Relaxed structures from a DFT study of Cr(acac)3 adsorbed on bare Cu(111)

They can include metastable forms and reference structures, such as a clean host or a free molecule. Learned potentials proposed many of the starting structures, and made any amorphous part.

The free adsorbate (C15CrH21O6, net moment 3 μB), relaxed in r2SCAN+rVV10:
43
C15CrH21O6
Cr -0.006 0.005 -0.008
C 0.71 3.496 -2.316
C 0.164 2.143 -1.961
O 0.488 1.719 -0.808
C -0.636 1.455 -2.879
C -1.189 0.191 -2.651
C -2.043 -0.45 -3.706
O -1.034 -0.498 -1.594
H 0.383 4.221 -1.568
H 0.398 3.826 -3.304
H 1.8 3.462 -2.269
H -0.842 1.933 -3.826
H -3.032 -0.651 -3.288
H -2.143 0.168 -4.595
H -1.611 -1.415 -3.978
C 1.667 1.286 3.678
C 0.63 1.071 2.614
O 1.042 0.459 1.579
C -0.675 1.535 2.812
C -1.711 1.395 1.883
C -3.077 1.93 2.204
O -1.607 0.838 0.746
H 2.493 1.861 3.256
H 1.27 1.804 4.548
H 2.074 0.32 3.981
H -0.896 2.037 3.743
H -3.118 2.409 3.179
H -3.372 2.644 1.433
H -3.796 1.11 2.17
C -0.508 -3.924 1.523
C 0.121 -2.787 0.772
O -0.51 -1.686 0.836
C 1.316 -2.994 0.073
C 1.977 -2.007 -0.667
C 3.257 -2.342 -1.377
O 1.585 -0.807 -0.804
H -0.616 -3.643 2.572
H -1.514 -4.092 1.134
H 0.069 -4.843 1.45
H 1.754 -3.98 0.104
H 3.548 -3.381 -1.245
H 4.049 -1.691 -1.004
H 3.142 -2.126 -2.441

A slab (C15CrCu108H21O6, net moment 3.2 μB), relaxed in r2SCAN+rVV10 with the first 54 atoms held:
151
Lattice="13.0813 0 0 -6.5407 11.3288 0 0 0 30" pbc="T T F"
Cu 2.907 0 5
Cu 7.267 0 5
Cu 11.628 0 5
Cu 0.727 1.259 5
Cu 5.087 1.259 5
Cu 9.448 1.259 5
Cu -1.454 2.518 5
Cu 2.907 2.518 5
Cu 7.267 2.518 5
Cu 0.727 3.776 5
Cu 5.087 3.776 5
Cu 9.448 3.776 5
Cu -1.454 5.035 5
Cu 2.907 5.035 5
Cu 7.267 5.035 5
Cu -3.634 6.294 5
Cu 0.727 6.294 5
Cu 5.087 6.294 5
Cu -1.454 7.553 5
Cu 2.907 7.553 5
Cu 7.267 7.553 5
Cu -3.634 8.811 5
Cu 0.727 8.811 5
Cu 5.087 8.811 5
Cu -5.814 10.07 5
Cu -1.454 10.07 5
Cu 2.907 10.07 5
Cu 1.454 0 7.056
Cu 5.814 0 7.056
Cu 10.174 0 7.056
Cu -0.727 1.259 7.056
Cu 3.634 1.259 7.056
Cu 7.994 1.259 7.056
Cu 1.454 2.518 7.056
Cu 5.814 2.518 7.056
Cu 10.174 2.518 7.056
Cu -0.727 3.776 7.056
Cu 3.634 3.776 7.056
Cu 7.994 3.776 7.056
Cu -2.907 5.035 7.056
Cu 1.454 5.035 7.056
Cu 5.814 5.035 7.056
Cu -0.727 6.294 7.056
Cu 3.634 6.294 7.056
Cu 7.994 6.294 7.056
Cu -2.907 7.553 7.056
Cu 1.454 7.553 7.056
Cu 5.814 7.553 7.056
Cu -5.087 8.811 7.056
Cu -0.727 8.811 7.056
Cu 3.634 8.811 7.056
Cu -2.907 10.07 7.056
Cu 1.454 10.07 7.056
Cu 5.814 10.07 7.056
Cu 2.17 1.245 9.088
Cu 6.527 1.231 9.077
Cu 10.899 1.259 9.118
Cu -0.022 2.503 9.12
Cu 4.368 2.515 9.132
Cu 8.716 2.516 9.104
Cu 2.181 3.76 9.084
Cu 6.526 3.778 9.135
Cu 10.891 3.759 9.121
Cu 0.003 5.022 9.084
Cu 4.367 5.011 9.123
Cu 8.713 5.011 9.136
Cu -2.189 6.285 9.08
Cu 2.176 6.284 9.088
Cu 6.548 6.269 9.124
Cu -0.009 7.54 9.094
Cu 4.357 7.541 9.09
Cu 8.707 7.548 9.086
Cu -2.195 8.797 9.09
Cu 2.171 8.795 9.091
Cu 6.53 8.802 9.096
Cu -0.012 10.049 9.095
Cu -4.371 10.059 9.096
Cu 4.353 10.058 9.091
Cu -2.189 11.325 9.104
Cu 2.168 11.311 9.088
Cu 6.536 11.314 9.095
Cu 0.723 1.231 11.146
Cu 9.418 1.195 11.096
Cu 7.222 2.446 11.081
Cu 2.879 2.488 11.118
Cu 0.732 3.769 11.114
Cu 2.889 5.027 11.101
Cu -1.426 5.079 11.075
Cu -3.621 6.333 11.099
Cu 0.728 6.289 11.138
Cu 5.079 6.303 11.125
Cu 2.9 7.539 11.133
Cu -1.454 7.557 11.142
Cu 7.262 7.556 11.134
Cu -3.647 8.811 11.141
Cu 0.721 8.784 11.14
Cu 5.081 8.797 11.141
Cu -1.473 10.043 11.117
Cu 2.902 10.031 11.124
Cu 7.258 10.055 11.146
Cu -3.648 11.313 11.133
Cu 0.711 11.274 11.131
Cu 5.083 11.297 11.128
Cu 5.079 1.229 11.17
Cu -1.425 2.489 11.213
Cu 9.422 3.762 11.169
Cu 7.265 5.029 11.231
Cu 5.062 3.761 11.267
O 10.545 3.368 12.859
O 7.908 4.423 13.268
O 5.138 3.863 13.559
H 2.495 4.04 13.601
H 3.186 5.652 13.568
Cr 6.805 2.794 13.669
H -2.332 10.465 13.708
H 10.562 0.448 13.834
H 7.543 7.014 13.843
O 8.405 1.716 13.912
C -2.307 4.044 13.911
H -0.225 4.385 13.855
O 5.66 1.267 14.017
C 8.547 5.181 14.113
C 8.464 0.481 14.217
C 3.055 4.766 14.204
C 6.024 0.069 14.288
H 3.354 10.198 14.327
C 0.811 10.967 14.351
H -0.675 2.829 14.531
C -0.947 3.886 14.516
C 4.386 4.194 14.546
C 9.872 4.978 14.466
C 3.298 11.275 14.481
H 0.993 9.924 14.57
C -1.635 10.443 14.553
C 7.773 6.327 14.671
H -1.284 9.423 14.7
H 2.475 5.035 15.085
H 6.813 5.979 15.06
H -2.816 5.613 15.249
H 8.32 6.872 15.438
H -2.192 10.779 15.432
H 10.104 0.169 15.52
H -0.876 4.314 15.514
O 6.922 3.162 15.617
C 4.751 4.07 15.889
C 5.986 3.603 16.352
H 4.034 4.403 16.626
C 6.287 3.626 17.823
H 7.172 4.243 17.994
H 6.537 2.615 18.151
H 5.458 4.009 18.413

A slab (C15CrCu108H21O6, net moment 3 μB), relaxed in r2SCAN+rVV10 with the first 54 atoms held:
151
Lattice="13.0813 0 0 -6.5407 11.3288 0 0 0 30" pbc="T T F"
Cu 2.907 0 5
Cu 7.267 0 5
Cu 11.628 0 5
Cu 0.727 1.259 5
Cu 5.087 1.259 5
Cu 9.448 1.259 5
Cu -1.454 2.518 5
Cu 2.907 2.518 5
Cu 7.267 2.518 5
Cu 0.727 3.776 5
Cu 5.087 3.776 5
Cu 9.448 3.776 5
Cu -1.454 5.035 5
Cu 2.907 5.035 5
Cu 7.267 5.035 5
Cu -3.634 6.294 5
Cu 0.727 6.294 5
Cu 5.087 6.294 5
Cu -1.454 7.553 5
Cu 2.907 7.553 5
Cu 7.267 7.553 5
Cu -3.634 8.811 5
Cu 0.727 8.811 5
Cu 5.087 8.811 5
Cu -5.814 10.07 5
Cu -1.454 10.07 5
Cu 2.907 10.07 5
Cu 1.454 0 7.056
Cu 5.814 0 7.056
Cu 10.174 0 7.056
Cu -0.727 1.259 7.056
Cu 3.634 1.259 7.056
Cu 7.994 1.259 7.056
Cu 1.454 2.518 7.056
Cu 5.814 2.518 7.056
Cu 10.174 2.518 7.056
Cu -0.727 3.776 7.056
Cu 3.634 3.776 7.056
Cu 7.994 3.776 7.056
Cu -2.907 5.035 7.056
Cu 1.454 5.035 7.056
Cu 5.814 5.035 7.056
Cu -0.727 6.294 7.056
Cu 3.634 6.294 7.056
Cu 7.994 6.294 7.056
Cu -2.907 7.553 7.056
Cu 1.454 7.553 7.056
Cu 5.814 7.553 7.056
Cu -5.087 8.811 7.056
Cu -0.727 8.811 7.056
Cu 3.634 8.811 7.056
Cu -2.907 10.07 7.056
Cu 1.454 10.07 7.056
Cu 5.814 10.07 7.056
Cu 6.535 1.245 9.09
Cu 10.889 1.24 9.084
Cu 2.176 1.252 9.089
Cu -0.003 2.506 9.088
Cu 4.353 2.51 9.093
Cu 8.715 2.507 9.103
Cu 2.176 3.767 9.094
Cu 6.533 3.761 9.098
Cu 10.89 3.777 9.125
Cu -0.019 5.021 9.117
Cu 4.355 5.024 9.098
Cu 8.713 5.019 9.103
Cu -2.178 6.279 9.145
Cu 2.171 6.281 9.095
Cu 6.532 6.282 9.095
Cu -0.017 7.543 9.134
Cu 4.355 7.538 9.095
Cu 8.711 7.538 9.094
Cu -2.188 8.784 9.111
Cu 2.17 8.795 9.103
Cu 6.532 8.799 9.098
Cu -4.369 10.057 9.094
Cu -0.001 10.051 9.101
Cu 4.351 10.05 9.091
Cu -2.19 11.322 9.082
Cu 2.174 11.311 9.087
Cu 6.533 11.315 9.094
Cu 0.725 1.23 11.121
Cu 9.43 1.23 11.121
Cu 5.077 1.253 11.12
Cu 2.901 2.497 11.139
Cu 7.247 2.495 11.14
Cu 11.623 2.471 11.081
Cu 0.735 3.745 11.126
Cu 5.075 3.758 11.142
Cu 2.904 5.012 11.136
Cu 7.241 5.015 11.131
Cu 0.736 6.268 11.131
Cu 5.075 6.273 11.139
Cu 9.412 6.278 11.128
Cu 2.907 7.53 11.13
Cu 7.245 7.534 11.136
Cu -3.668 8.797 11.126
Cu 5.074 8.788 11.139
Cu 7.251 10.05 11.141
Cu -1.469 10.073 11.081
Cu 2.904 10.054 11.137
Cu -3.652 11.315 11.119
Cu 0.725 11.32 11.123
Cu 5.076 11.293 11.12
Cu 9.413 3.754 11.164
Cu -1.451 5.011 11.228
Cu -1.478 7.538 11.226
Cu 0.736 8.798 11.172
H -0.867 2.265 13.309
H -2.098 10.287 13.325
O -1.443 4.731 13.658
O -1.506 7.822 13.668
H 10.65 1.613 13.902
C 10.808 3.772 13.925
C -0.679 8.787 13.922
H -0.538 10.947 13.916
C 11.39 2.405 14.02
H 2.993 6.259 14.034
H 7.172 6.258 13.961
C -1.271 10.149 14.031
H 8.794 3.13 14.207
C 9.458 3.985 14.191
H 3.251 8.007 14.231
C 0.679 8.584 14.161
H 1.336 9.444 14.171
H 6.897 4.557 14.383
C 8.936 5.247 14.542
C 1.22 7.325 14.494
C 7.459 5.452 14.645
C 2.701 7.145 14.604
O -3.42 6.247 14.836
O 0.511 6.309 14.782
Cr -1.454 6.273 14.883
H -1.246 2.34 15.021
H -1.713 10.201 15.034
H 2.964 6.959 15.649
H 7.204 5.781 15.655
O -1.364 4.888 16.273
O -1.457 7.644 16.289
C -1.121 5.037 17.512
C -1.213 7.496 17.528
H -0.106 3.209 17.869
H -0.399 9.424 17.886
H 11.242 3.138 18.137
C -1.014 6.268 18.165
H -2.117 9.289 18.221
C -0.954 3.76 18.28
C -1.161 8.771 18.317
H -0.81 6.269 19.225
H -0.795 3.93 19.343
H -0.944 8.602 19.369

A slab (C15CrCu108H21O6, net moment 3 μB), relaxed in r2SCAN+rVV10 with the first 54 atoms held:
151
Lattice="13.0813 0 0 -6.5407 11.3288 0 0 0 30" pbc="T T F"
Cu 2.907 0 5
Cu 7.267 0 5
Cu 11.628 0 5
Cu 0.727 1.259 5
Cu 5.087 1.259 5
Cu 9.448 1.259 5
Cu -1.454 2.518 5
Cu 2.907 2.518 5
Cu 7.267 2.518 5
Cu 0.727 3.776 5
Cu 5.087 3.776 5
Cu 9.448 3.776 5
Cu -1.454 5.035 5
Cu 2.907 5.035 5
Cu 7.267 5.035 5
Cu -3.634 6.294 5
Cu 0.727 6.294 5
Cu 5.087 6.294 5
Cu -1.454 7.553 5
Cu 2.907 7.553 5
Cu 7.267 7.553 5
Cu -3.634 8.811 5
Cu 0.727 8.811 5
Cu 5.087 8.811 5
Cu -5.814 10.07 5
Cu -1.454 10.07 5
Cu 2.907 10.07 5
Cu 1.454 0 7.056
Cu 5.814 0 7.056
Cu 10.174 0 7.056
Cu -0.727 1.259 7.056
Cu 3.634 1.259 7.056
Cu 7.994 1.259 7.056
Cu 1.454 2.518 7.056
Cu 5.814 2.518 7.056
Cu 10.174 2.518 7.056
Cu -0.727 3.776 7.056
Cu 3.634 3.776 7.056
Cu 7.994 3.776 7.056
Cu -2.907 5.035 7.056
Cu 1.454 5.035 7.056
Cu 5.814 5.035 7.056
Cu -0.727 6.294 7.056
Cu 3.634 6.294 7.056
Cu 7.994 6.294 7.056
Cu -2.907 7.553 7.056
Cu 1.454 7.553 7.056
Cu 5.814 7.553 7.056
Cu -5.087 8.811 7.056
Cu -0.727 8.811 7.056
Cu 3.634 8.811 7.056
Cu -2.907 10.07 7.056
Cu 1.454 10.07 7.056
Cu 5.814 10.07 7.056
Cu 6.536 1.25 9.094
Cu 10.894 1.244 9.098
Cu 2.169 1.259 9.124
Cu -0.007 2.502 9.102
Cu 4.342 2.503 9.117
Cu 8.716 2.506 9.098
Cu 2.183 3.763 9.145
Cu 6.532 3.763 9.095
Cu 10.893 3.764 9.095
Cu -0.01 5.02 9.094
Cu 4.343 5.026 9.135
Cu 8.716 5.021 9.095
Cu -2.188 6.282 9.098
Cu 2.173 6.267 9.112
Cu 6.531 6.278 9.103
Cu -0.008 7.54 9.094
Cu 4.36 7.534 9.102
Cu 8.712 7.533 9.091
Cu -2.187 8.798 9.095
Cu 2.171 8.805 9.082
Cu 6.535 8.793 9.087
Cu -4.372 10.051 9.084
Cu -0.005 10.063 9.089
Cu 4.355 10.057 9.09
Cu -2.183 11.318 9.088
Cu 2.173 11.322 9.093
Cu 6.535 11.319 9.102
Cu 5.096 1.228 11.126
Cu 9.436 1.241 11.142
Cu 7.265 2.495 11.136
Cu 11.602 2.498 11.132
Cu 0.692 3.761 11.129
Cu 5.097 3.75 11.13
Cu 9.436 3.756 11.139
Cu -1.475 5.017 11.136
Cu 7.268 5.013 11.129
Cu 0.692 6.28 11.126
Cu 9.436 6.271 11.139
Cu -1.47 7.533 11.141
Cu 7.266 7.538 11.137
Cu 2.892 7.557 11.08
Cu -3.644 8.776 11.121
Cu 0.709 8.798 11.119
Cu 5.086 8.803 11.121
Cu -1.456 10.042 11.122
Cu 7.251 10.042 11.121
Cu 2.897 10.065 11.119
Cu -3.638 11.284 11.082
Cu 0.721 11.308 11.139
Cu 5.067 11.307 11.14
Cu 0.693 1.237 11.164
Cu 2.91 2.494 11.224
Cu 2.883 5.021 11.229
Cu 5.098 6.281 11.173
H 2.276 7.777 13.317
H -3.043 11.082 13.317
O 2.931 2.22 13.669
O 2.871 5.311 13.655
C 2.097 1.263 13.934
C 3.697 6.276 13.909
H 3.837 8.436 13.906
H -4.608 10.434 13.91
H -1.534 3.788 13.997
H 7.366 3.761 14.007
C 3.105 7.637 14.021
C -3.865 11.223 14.028
C 5.055 6.072 14.149
H 0.08 0.627 14.209
C 0.747 1.48 14.195
H 5.713 6.932 14.159
H 11.266 2.069 14.338
H 7.626 5.502 14.25
C 0.226 2.744 14.538
C 5.593 4.814 14.492
C -1.252 2.95 14.642
C 7.074 4.631 14.601
O 0.95 3.746 14.829
O 4.882 3.803 14.787
Cr 2.916 3.769 14.883
H 2.665 7.687 15.025
H -3.42 11.156 15.029
H 7.335 4.414 15.64
H -1.51 3.23 15.666
O 2.993 2.396 16.284
O 2.905 5.153 16.277
C 3.187 2.554 17.53
C 3.1 5.014 17.525
H 4.193 0.731 17.937
H 3.92 6.937 17.896
H 2.451 0.657 18.142
C 3.266 3.789 18.178
H 2.189 6.821 18.169
C 3.329 1.282 18.313
C 3.137 6.295 18.304
H 3.43 3.797 19.246
H 3.449 1.46 19.379
H 3.314 6.134 19.365

A slab (C15CrCu108H21O6, net moment 3 μB), relaxed in r2SCAN+rVV10 with the first 54 atoms held:
151
Lattice="13.0813 0 0 -6.5407 11.3288 0 0 0 30" pbc="T T F"
Cu 2.907 0 5
Cu 7.267 0 5
Cu 11.628 0 5
Cu 0.727 1.259 5
Cu 5.087 1.259 5
Cu 9.448 1.259 5
Cu -1.454 2.518 5
Cu 2.907 2.518 5
Cu 7.267 2.518 5
Cu 0.727 3.776 5
Cu 5.087 3.776 5
Cu 9.448 3.776 5
Cu -1.454 5.035 5
Cu 2.907 5.035 5
Cu 7.267 5.035 5
Cu -3.634 6.294 5
Cu 0.727 6.294 5
Cu 5.087 6.294 5
Cu -1.454 7.553 5
Cu 2.907 7.553 5
Cu 7.267 7.553 5
Cu -3.634 8.811 5
Cu 0.727 8.811 5
Cu 5.087 8.811 5
Cu -5.814 10.07 5
Cu -1.454 10.07 5
Cu 2.907 10.07 5
Cu 1.454 0 7.056
Cu 5.814 0 7.056
Cu 10.174 0 7.056
Cu -0.727 1.259 7.056
Cu 3.634 1.259 7.056
Cu 7.994 1.259 7.056
Cu 1.454 2.518 7.056
Cu 5.814 2.518 7.056
Cu 10.174 2.518 7.056
Cu -0.727 3.776 7.056
Cu 3.634 3.776 7.056
Cu 7.994 3.776 7.056
Cu -2.907 5.035 7.056
Cu 1.454 5.035 7.056
Cu 5.814 5.035 7.056
Cu -0.727 6.294 7.056
Cu 3.634 6.294 7.056
Cu 7.994 6.294 7.056
Cu -2.907 7.553 7.056
Cu 1.454 7.553 7.056
Cu 5.814 7.553 7.056
Cu -5.087 8.811 7.056
Cu -0.727 8.811 7.056
Cu 3.634 8.811 7.056
Cu -2.907 10.07 7.056
Cu 1.454 10.07 7.056
Cu 5.814 10.07 7.056
Cu 2.168 1.247 9.094
Cu 6.533 1.247 9.094
Cu 10.893 1.249 9.094
Cu -0.01 2.506 9.097
Cu 4.346 2.504 9.088
Cu 8.711 2.504 9.097
Cu 2.167 3.759 9.093
Cu 6.532 3.762 9.093
Cu 10.892 3.763 9.094
Cu -0.007 5.022 9.097
Cu 4.348 5.016 9.08
Cu 8.715 5.021 9.093
Cu -2.186 6.282 9.103
Cu 2.172 6.282 9.09
Cu 6.546 6.288 9.113
Cu -0.012 7.539 9.104
Cu 8.708 7.549 9.148
Cu 4.356 7.55 9.104
Cu -2.198 8.788 9.125
Cu 2.176 8.803 9.087
Cu 6.534 8.787 9.138
Cu -4.361 10.049 9.118
Cu 0 10.058 9.084
Cu 4.357 10.056 9.105
Cu -2.192 11.319 9.087
Cu 2.179 11.318 9.091
Cu 6.534 11.315 9.094
Cu 2.896 0.007 11.127
Cu 0.714 1.25 11.136
Cu 9.438 1.241 11.14
Cu 5.078 1.253 11.122
Cu 2.894 2.504 11.14
Cu 7.258 2.494 11.142
Cu 11.616 2.498 11.137
Cu 5.074 3.748 11.118
Cu 9.44 3.746 11.137
Cu 0.714 3.755 11.142
Cu -1.457 5.002 11.13
Cu 2.883 5.008 11.118
Cu 7.264 4.99 11.126
Cu 9.445 6.249 11.127
Cu 0.722 6.267 11.14
Cu 5.057 6.259 11.077
Cu 2.88 7.536 11.12
Cu 0.725 8.792 11.121
Cu -1.445 10.071 11.08
Cu 2.885 10.057 11.136
Cu 7.253 10.076 11.129
Cu 0.728 11.32 11.121
Cu 5.072 11.323 11.126
Cu -1.452 7.515 11.166
Cu 7.26 7.518 11.233
Cu -3.648 8.809 11.228
Cu 5.059 8.808 11.181
H 5.171 5.609 13.316
H -1.559 10.688 13.315
O 7.01 7.373 13.611
O -3.421 8.961 13.636
H 3.822 6.64 13.892
C 5.759 7.605 13.863
C -2.177 8.713 13.906
H -0.224 9.645 13.906
H 12.657 0.727 14
H 10.496 4.3 14
C 4.881 6.411 14.005
C -1.279 9.895 14.019
C 5.257 8.887 14.086
H 4.183 9.027 14.102
H 11.013 0.075 14.183
H -0.626 7.275 14.184
C -1.697 7.431 14.163
H -0.946 4.91 14.303
C 6.077 9.981 14.437
C -2.538 6.354 14.51
C 12.033 0.024 14.56
C -1.985 4.969 14.623
O 7.306 9.87 14.74
O 9.315 6.49 14.803
Cr 8.317 8.183 14.847
H 5.067 6.027 15.016
H -1.449 10.303 15.024
H 12.06 0.332 15.609
H -2.082 4.623 15.656
O 7.113 7.496 16.236
O -3.621 8.941 16.25
C 7.107 7.776 17.477
C -3.883 9.073 17.487
H 5.024 7.537 17.811
H -2.803 10.859 17.865
H 5.981 6.105 18.147
C 8.069 8.554 18.126
H -1.883 9.388 18.132
C 5.962 7.191 18.25
C -2.864 9.847 18.27
H 7.957 8.727 19.186
H 5.992 7.457 19.304
H -3.1 9.894 19.33

The free adsorbate (C15CrH21O6, net moment 3 μB), relaxed in r2SCAN+rVV10:
43
C15CrH21O6
Cr -0.059 0.016 0.017
C -3.392 2.248 -1.377
C -2.538 1.457 -0.429
O -1.423 1.072 -0.902
C -2.997 1.197 0.867
C -2.286 0.461 1.822
C -2.874 0.249 3.187
O -1.146 -0.069 1.639
H -2.833 3.122 -1.717
H -4.329 2.566 -0.927
H -3.598 1.64 -2.259
H -3.964 1.588 1.149
H -2.194 0.665 3.933
H -3.854 0.706 3.294
H -2.945 -0.822 3.384
C 2.682 0.633 -3.167
C 1.971 0.878 -1.868
O 1.046 0.05 -1.598
C 2.346 1.96 -1.064
C 1.728 2.296 0.146
C 2.204 3.493 0.917
O 0.762 1.664 0.676
H 3.103 -0.373 -3.16
H 1.956 0.668 -3.981
H 3.471 1.358 -3.354
H 3.156 2.587 -1.408
H 3.017 4.015 0.419
H 1.367 4.177 1.068
H 2.53 3.168 1.907
C 2.72 -2.772 1.608
C 1.521 -2.266 0.861
O 1.349 -1.008 0.91
C 0.692 -3.168 0.185
C -0.467 -2.806 -0.511
C -1.293 -3.864 -1.182
O -0.908 -1.621 -0.633
H 3.615 -2.282 1.221
H 2.63 -2.486 2.658
H 2.834 -3.851 1.534
H 0.954 -4.216 0.218
H -0.891 -4.863 -1.035
H -1.348 -3.646 -2.25
H -2.313 -3.819 -0.796

A slab (C15CrCu108H21O6, net moment 3.2 μB), relaxed in rev-vdW-DF2 with the first 54 atoms held:
151
Lattice="13.2553 0 0 -6.6277 11.4794 0 0 0 30.399" pbc="T T F"
Cu 2.946 0 5.066
Cu 7.364 0 5.066
Cu 11.783 0 5.066
Cu 0.737 1.276 5.066
Cu 5.155 1.276 5.066
Cu 9.574 1.276 5.066
Cu -1.473 2.551 5.066
Cu 2.946 2.551 5.066
Cu 7.364 2.551 5.066
Cu 0.737 3.826 5.066
Cu 5.155 3.826 5.066
Cu 9.574 3.826 5.066
Cu -1.473 5.102 5.066
Cu 2.946 5.102 5.066
Cu 7.364 5.102 5.066
Cu -3.682 6.378 5.066
Cu 0.737 6.378 5.066
Cu 5.155 6.378 5.066
Cu -1.473 7.654 5.066
Cu 2.946 7.654 5.066
Cu 7.364 7.654 5.066
Cu -3.682 8.928 5.066
Cu 0.737 8.928 5.066
Cu 5.155 8.928 5.066
Cu -5.891 10.204 5.066
Cu -1.473 10.204 5.066
Cu 2.946 10.204 5.066
Cu 1.473 0 7.15
Cu 5.891 0 7.15
Cu 10.309 0 7.15
Cu -0.737 1.276 7.15
Cu 3.682 1.276 7.15
Cu 8.1 1.276 7.15
Cu 1.473 2.551 7.15
Cu 5.891 2.551 7.15
Cu 10.309 2.551 7.15
Cu -0.737 3.826 7.15
Cu 3.682 3.826 7.15
Cu 8.1 3.826 7.15
Cu -2.946 5.102 7.15
Cu 1.473 5.102 7.15
Cu 5.891 5.102 7.15
Cu -0.737 6.378 7.15
Cu 3.682 6.378 7.15
Cu 8.1 6.378 7.15
Cu -2.946 7.654 7.15
Cu 1.473 7.654 7.15
Cu 5.891 7.654 7.15
Cu -5.155 8.928 7.15
Cu -0.737 8.928 7.15
Cu 3.682 8.928 7.15
Cu -2.946 10.204 7.15
Cu 1.473 10.204 7.15
Cu 5.891 10.204 7.15
Cu 6.612 1.248 9.198
Cu 2.196 1.258 9.209
Cu 11.041 1.272 9.237
Cu -0.024 2.534 9.239
Cu 4.422 2.543 9.248
Cu 8.827 2.545 9.228
Cu 2.206 3.805 9.202
Cu 11.032 3.805 9.24
Cu 0.002 5.085 9.201
Cu 4.423 5.075 9.236
Cu 6.633 6.348 9.242
Cu -2.221 6.367 9.197
Cu 2.202 6.365 9.205
Cu -0.012 7.637 9.215
Cu 4.413 7.638 9.21
Cu 8.821 7.644 9.206
Cu -2.226 8.911 9.21
Cu 2.197 8.909 9.211
Cu 6.615 8.915 9.215
Cu -4.431 10.189 9.216
Cu -0.015 10.179 9.211
Cu 4.409 10.188 9.211
Cu -2.22 11.473 9.223
Cu 2.194 11.458 9.203
Cu 6.62 11.462 9.216
Cu 6.613 3.823 9.255
Cu 8.827 5.072 9.257
Cu 9.536 1.201 11.24
Cu 7.312 2.477 11.249
Cu -1.448 5.141 11.219
Cu 2.924 5.085 11.241
Cu -3.673 6.407 11.249
Cu 0.728 1.242 11.296
Cu 5.14 1.242 11.32
Cu 2.914 2.518 11.27
Cu 0.737 3.814 11.268
Cu 9.543 3.81 11.317
Cu 0.735 6.366 11.288
Cu 5.141 6.378 11.272
Cu 2.934 7.633 11.282
Cu 7.354 7.647 11.284
Cu -1.478 7.651 11.293
Cu -3.699 8.921 11.292
Cu 0.725 8.899 11.293
Cu 5.144 8.907 11.291
Cu -1.495 10.173 11.267
Cu 2.934 10.159 11.275
Cu 7.35 10.182 11.296
Cu 0.713 11.421 11.27
Cu 5.144 11.442 11.28
Cu -3.7 11.457 11.284
Cu -1.449 2.515 11.358
Cu 5.126 3.805 11.399
Cu 7.355 5.088 11.38
O 10.629 3.366 13.035
O 7.975 4.468 13.476
O 5.207 3.939 13.777
H 2.561 4.226 13.836
H 3.315 5.824 13.816
H 10.475 0.108 13.895
Cr 6.856 2.842 13.859
H -2.241 10.467 13.874
H 7.673 7.08 14.04
O 8.436 1.732 14.091
C 10.856 4.013 14.114
H -0.283 4.242 14.095
O 5.683 1.332 14.194
C 8.646 5.214 14.317
C 3.157 4.929 14.445
C 8.477 0.526 14.529
C 6.022 0.151 14.587
C -1.055 3.792 14.749
C 9.969 4.967 14.674
H -0.841 2.714 14.789
C 4.475 4.304 14.776
C -1.75 10.696 14.839
C 0.718 11.201 14.754
C 3.227 11.474 14.801
C 7.909 6.394 14.876
H 0.881 10.178 15.09
H 3.218 10.419 15.1
H 2.591 5.211 15.341
H 6.945 6.074 15.301
H -1.426 9.754 15.298
H -2.877 5.588 15.471
H -2.504 11.19 15.469
H 10.323 0.6 15.593
H 8.492 6.94 15.627
O 6.995 3.17 15.818
H -0.98 4.231 15.751
C 4.853 4.166 16.121
C 6.077 3.647 16.572
H 4.153 4.527 16.872
C 6.397 3.644 18.044
H 7.311 4.232 18.215
H 6.614 2.614 18.365
H 5.582 4.053 18.65
